Relaxed crystal structures

NaAlPo2 (I-42d), relaxed in r2SCAN:
{"group": "I-42d", "cell": {"a": 7.383, "c": 10.848}, "sites": [["Na", "4a", 0, 0, 0], ["Al", "4b", 0, 0, 0.5], ["Po", "8d", 0.3019, 0.25, 0.125]]}

AlIBr2 (P3112), relaxed in r2SCAN:
{"group": "P3_112", "cell": {"a": 6.639, "c": 9.136}, "sites": [["Al", "3a", 0.1118, -0.1118, "1/3"], ["Br", "3b", 0.0887, -0.0887, "5/6"], ["Br", "3b", 0.4419, -0.4419, "5/6"], ["I", "3b", 0.7795, -0.7795, "5/6"]]}

TlAlTe2 (I-42d), relaxed in r2SCAN:
{"group": "I-42d", "cell": {"a": 7.837, "c": 9.122}, "sites": [["Tl", "4a", 0, 0, 0], ["Al", "4b", 0, 0, 0.5], ["Te", "8d", 0.3314, 0.25, 0.125]]}

NaAlTe2 (I222), relaxed in r2SCAN:
{"group": "I222", "cell": {"a": 7.969, "b": 11.657, "c": 6.644}, "sites": [["Al", "2a", 0, 0, 0], ["Al", "2c", 0, 0, 0.5], ["Na", "4h", 0.5, 0.182, 0], ["Te", "8k", 0.1812, 0.1227, 0.2505]]}

NaAlTe2 (Pmc21), relaxed in r2SCAN:
{"group": "Pmc2_1", "cell": {"a": 4.28, "b": 8.767, "c": 7.38}, "sites": [["Al", "2b", 0.5, 0.1448, 0], ["Te", "2b", 0.5, 0.1242, 0.3539], ["Te", "2a", 0, 0.3093, 0.9099], ["Na", "2a", 0, 0.3414, 0.4916]]}

NaAlTe2 (P3121), relaxed in r2SCAN:
{"group": "P3_121", "cell": {"a": 7.404, "c": 8.365}, "sites": [["Al", "3a", 0.4511, 0, "1/3"], ["Na", "3b", 0.3309, 0, "5/6"], ["Te", "6c", 0.3945, 0.3139, 0.2558]]}

NaAlTe2 (C2/c), relaxed in r2SCAN:
{"group": "C2/c", "cell": {"a": 9.592, "b": 9.698, "c": 6.805, "beta": 127.6}, "sites": [["Al", "4e", 0, -0.0067, 0.25], ["Na", "4e", 0, 0.4087, 0.25], ["Te", "8f", 0.1946, 0.1412, 0.1765]]}

NaAlTe2 (C2/m), relaxed in r2SCAN:
{"group": "C2/m", "cell": {"a": 13.424, "b": 6.554, "c": 7.382, "beta": 116.72}, "sites": [["Na", "4i", 0.1375, 0, 0.7367], ["Al", "4g", 0, 0.258, 0], ["Te", "4i", 0.1133, 0, 0.2936], ["Te", "4i", 0.3756, 0, 0.0978]]}

AlTe2I (I212121), relaxed in r2SCAN:
{"group": "I2_12_12_1", "cell": {"a": 10.978, "b": 5.43, "c": 10.839}, "sites": [["Al", "4c", 0, 0.25, 0.0937], ["I", "4a", 0.1428, 0, 0.25], ["Te", "8d", 0.1376, 0.484, 0.9427]]}

NaAlTe2 (C2), relaxed in r2SCAN:
{"group": "I2", "cell": {"a": 11.763, "b": 6.649, "c": 7.846, "beta": 98.74}, "sites": [["Al", "2a", 0, 0, 0], ["Al", "2a", 0, 0.4996, 0], ["Na", "4c", 0.1863, 0.0114, 0.517], ["Te", "4c", 0.1485, 0.2507, 0.1697], ["Te", "4c", 0.0887, 0.7503, 0.7963]]}
